Relaxed point defects in Mn5GeSi2 (Amm2)

Each is one defect in a periodic cell, named by the atoms that it adds and removes. Nearby atoms may have rearranged, and its site needn't be the most stable one. Unless it was free, the lattice is the bulk crystal's, which may come from another functional.

One interstitial F atom (FGe8Mn40Si16, net moment 116.5 μB), relaxed in r2SCAN with the lattice free:
65
Lattice="4.9053 0 7.053 0 -12.2251 0 0.0057 24.4502 -14.1098" pbc="T T T"
Si 0.017 18.318 -13.07
Ge 0.011 8.492 -10.229
Ge 0.011 15.92 -10.229
Mn 2.467 16.847 -9.697
Mn 2.467 19.789 -9.697
Mn 1.245 10.195 -8.884
Mn 1.245 14.216 -8.884
Si 2.411 12.206 -8.106
Mn 0.008 4.655 -7.956
Mn 0.008 7.531 -7.956
Si 2.466 8.521 -7.454
Si 2.466 15.891 -7.454
Mn 4.783 12.206 -7.15
Mn 2.474 18.318 -7.112
Ge 0.046 2.428 -6.73
Ge 0.046 9.758 -6.73
Ge 4.898 14.656 -6.721
Ge 4.898 21.98 -6.721
Mn 2.466 10.718 -6.165
Mn 2.466 13.693 -6.165
Si 0.017 6.093 -6.011
Mn 1.249 4.084 -5.328
Mn 1.249 8.102 -5.328
Mn 3.669 8.099 -5.322
Mn 3.669 16.312 -5.322
Si 2.451 6.093 -4.605
Mn 4.772 10.675 -4.378
Mn 4.772 13.736 -4.378
Si 2.42 2.423 -3.915
Si 2.42 9.763 -3.915
Mn 2.447 12.206 -3.605
Mn 4.905 18.318 -3.546
Ge 0.002 -3.699 -3.187
Ge 0.002 3.66 -3.187
Mn 2.457 4.623 -2.654
Mn 2.457 7.564 -2.654
Si 0.042 -0.019 -2.516
Si 4.858 12.206 -2.456
Mn 1.244 -2.03 -1.778
Mn 1.244 1.991 -1.778
Mn 3.667 2.029 -1.802
Mn 3.667 10.158 -1.802
Si 2.506 -0.019 -1.106
Si 2.459 -3.738 -0.413
Si 2.459 3.699 -0.413
Mn 4.903 -0.019 0.019
Mn 2.462 6.093 -0.05
Mn 2.562 -1.594 0.822
Mn 2.562 1.555 0.822
Mn 1.246 -8.16 1.727
Mn 1.246 -4.104 1.727
Mn 3.675 -4.129 1.717
F 1.208 -0.019 1.728
Mn 3.675 4.09 1.717
Si 2.45 -6.132 2.453
Mn 4.9 -1.479 2.607
Mn 4.9 1.44 2.607
Si 2.484 -9.789 3.135
Si 2.484 -2.475 3.135
Mn 2.57 -0.019 3.549
Mn 4.897 6.093 3.52
Mn 3.666 -10.243 5.255
Mn 3.666 -2.021 5.255
Mn 4.904 -7.575 6.144
Mn 4.904 -4.688 6.144
